Relaxed structures: Pm-3m BaZrO3(110) on Pnma LaLuO3(001)

2 cells of BaZrO3(110) on 1 of LaLuO3(001), with [1-10] along [100]; the film is strained by +0.4% and −1.1% in the plane and +0.3% along its normal. The learned potential PET-MAD placed the film on the substrate, for up to three pairs of terminations. DFT then relaxed up to 6 Å on each side of the interface, with the rest of the substrate held and the rest of the film rigid, and the same atoms of each slab alone.

The interface (14 Ba, 14 La, 14 Lu, 84 O and 14 Zr atoms), relaxed in r2SCAN+rVV10:
140
Lattice="5.9562 0 0 0 8.2952 0 0 0 53.76" pbc="T T F"
O 2.163 0.174 6.893
O 2.163 3.971 6.893
O 0.392 6.22 7.289
La 2.839 6.222 7.474
La 3.184 2.075 7.646
Lu 0.202 4.17 7.765
Lu 0.203 8.272 7.769
O 5.607 2.073 7.978
O 4.219 4.7 8.827
O 4.22 7.737 8.828
O 1.04 4.445 9.643
O 1.039 7.994 9.646
O 2.705 2.074 9.903
La 5.629 6.217 10.469
Lu 3 4.162 10.568
Lu 3 8.28 10.568
La 0.314 2.074 10.696
O 3.257 6.222 11.273
O 4.749 0.563 11.749
O 4.751 3.589 11.747
O 1.803 0.511 12.35
O 1.803 3.636 12.35
O 0.281 6.221 12.807
La 3.267 2.074 13.401
Lu 0 0 13.48
Lu 0 4.148 13.48
La 2.689 6.221 13.56
O 5.675 2.074 14.153
O 4.153 4.659 14.611
O 4.153 7.784 14.611
O 1.175 4.659 15.239
O 1.175 7.784 15.239
O 2.696 2.074 15.696
La 5.667 6.221 16.29
Lu 2.978 0 16.369
La 0.289 2.074 16.449
Lu 2.978 4.148 16.369
O 3.26 6.221 17.042
O 4.781 0.511 17.5
O 4.781 3.636 17.5
O 1.803 0.511 18.127
O 1.803 3.636 18.127
O 0.281 6.221 18.585
La 3.267 2.074 19.178
Lu 0 0 19.258
Lu 0 4.148 19.258
La 2.689 6.221 19.338
O 5.675 2.074 19.931
O 4.153 4.659 20.389
O 4.153 7.784 20.389
O 1.175 4.668 21.015
O 1.173 7.773 21.015
O 2.698 2.074 21.473
Lu 2.974 4.148 22.142
La 5.659 6.217 22.07
Lu 2.972 8.293 22.142
La 0.287 2.072 22.243
O 3.244 6.221 22.857
O 4.779 0.464 23.26
O 4.793 3.696 23.25
O 1.805 0.541 23.878
O 1.819 3.617 23.89
O 0.299 6.221 24.407
Lu 0.019 0.01 25.011
La 3.261 2.069 24.997
Lu 0.019 4.134 25.011
La 2.729 6.213 25.152
O 5.638 2.073 25.506
O 4.174 4.506 26.269
O 4.175 7.931 26.269
O 1.382 7.922 26.647
O 1.38 4.518 26.651
O 2.973 2.071 27.554
Zr 2.94 4.174 27.948
Zr 2.941 8.261 27.946
Ba 0.027 2.07 28.04
Ba 5.857 6.22 28.044
O 3.024 6.218 28.293
O 4.501 0.146 29.396
O 4.502 3.995 29.396
O 1.521 0.147 29.505
O 1.522 3.993 29.506
Zr 5.943 0.021 30.945
Zr 5.943 4.12 30.945
O 5.931 6.218 30.872
Ba 2.972 2.07 30.986
Ba 2.949 6.218 30.973
O 5.925 2.07 31.08
O 1.471 4.144 32.435
O 4.449 4.144 32.435
O 1.471 8.291 32.435
O 4.449 8.291 32.435
O 2.96 2.07 33.922
Ba 5.938 2.07 33.922
Zr 2.96 4.144 33.922
O 2.96 6.217 33.922
Ba 5.938 6.217 33.922
Zr 2.96 8.291 33.922
O 1.471 4.144 35.409
O 4.449 4.144 35.409
O 1.471 8.291 35.409
O 4.449 8.291 35.409
Ba 2.96 2.07 36.896
O 5.938 2.07 36.896
Zr 5.938 4.144 36.896
Ba 2.96 6.217 36.896
O 5.938 6.217 36.896
Zr 5.938 8.291 36.896
O 1.471 4.144 38.383
O 4.449 4.144 38.383
O 1.471 8.291 38.383
O 4.449 8.291 38.383
O 2.96 2.07 39.87
Ba 5.938 2.07 39.87
Zr 2.96 4.144 39.87
O 2.96 6.217 39.87
Ba 5.938 6.217 39.87
Zr 2.96 8.291 39.87
O 1.471 4.144 41.357
O 4.449 4.144 41.357
O 1.471 8.291 41.357
O 4.449 8.291 41.357
Ba 2.953 2.071 42.811
Ba 2.953 6.218 42.811
O 0.006 2.071 42.859
Zr 5.899 4.145 42.858
O 0.006 6.219 42.859
Zr 5.899 8.293 42.858
O 1.646 4.142 44.161
O 1.646 8.29 44.161
O 4.571 4.145 44.447
O 4.571 8.293 44.447
Zr 2.72 4.145 45.809
Zr 2.72 8.293 45.809
Ba 5.864 2.073 45.865
Ba 5.864 6.221 45.865
O 3.145 2.072 45.968
O 3.145 6.22 45.968
O 1.119 4.145 46.87
O 1.119 8.292 46.87

The strained slab of Pm-3m BaZrO3(110) alone (14 Ba, 42 O and 14 Zr atoms), relaxed in r2SCAN+rVV10:
70
Lattice="5.9562 0 0 0 8.2952 0 0 0 33.6" pbc="T T F"
O 1.137 4.14 6.832
O 1.137 8.287 6.832
O 3.147 2.066 7.741
O 3.148 6.214 7.742
Ba 5.869 2.066 7.816
Ba 5.869 6.214 7.818
Zr 2.731 4.14 7.898
Zr 2.731 8.287 7.898
O 4.572 4.14 9.246
O 4.572 8.288 9.246
O 1.647 4.14 9.544
O 1.647 8.287 9.545
O 5.954 2.066 10.844
Zr 5.9 4.14 10.838
O 5.954 6.214 10.843
Zr 5.9 8.287 10.838
Ba 2.95 2.066 10.887
Ba 2.95 6.214 10.888
O 1.468 4.139 12.34
O 4.446 4.139 12.34
O 1.468 8.287 12.34
O 4.446 8.287 12.34
O 2.957 2.066 13.827
Ba 5.935 2.066 13.827
Zr 2.957 4.139 13.827
O 2.957 6.213 13.827
Ba 5.935 6.213 13.827
Zr 2.957 8.287 13.827
O 1.468 4.139 15.314
O 4.446 4.139 15.314
O 1.468 8.287 15.314
O 4.446 8.287 15.314
Ba 2.957 2.066 16.801
O 5.935 2.066 16.801
Zr 5.935 4.139 16.801
Ba 2.957 6.213 16.801
O 5.935 6.213 16.801
Zr 5.935 8.287 16.801
O 1.468 4.139 18.288
O 4.446 4.139 18.288
O 1.468 8.287 18.288
O 4.446 8.287 18.288
O 2.957 2.066 19.775
Ba 5.935 2.066 19.775
Zr 2.957 4.139 19.775
O 2.957 6.213 19.775
Ba 5.935 6.213 19.775
Zr 2.957 8.287 19.775
O 1.468 4.139 21.262
O 4.446 4.139 21.262
O 1.468 8.287 21.262
O 4.446 8.287 21.262
Ba 2.949 2.067 22.715
Ba 2.949 6.214 22.715
O 0.003 2.067 22.764
Zr 5.896 4.141 22.763
O 0.003 6.215 22.764
Zr 5.896 8.289 22.763
O 1.643 4.138 24.066
O 1.643 8.286 24.066
O 4.567 4.141 24.352
O 4.567 8.289 24.352
Zr 2.717 4.141 25.714
Zr 2.717 8.289 25.714
Ba 5.861 2.069 25.77
Ba 5.861 6.217 25.77
O 3.142 2.068 25.873
O 3.142 6.216 25.873
O 1.116 4.141 26.775
O 1.116 8.288 26.775
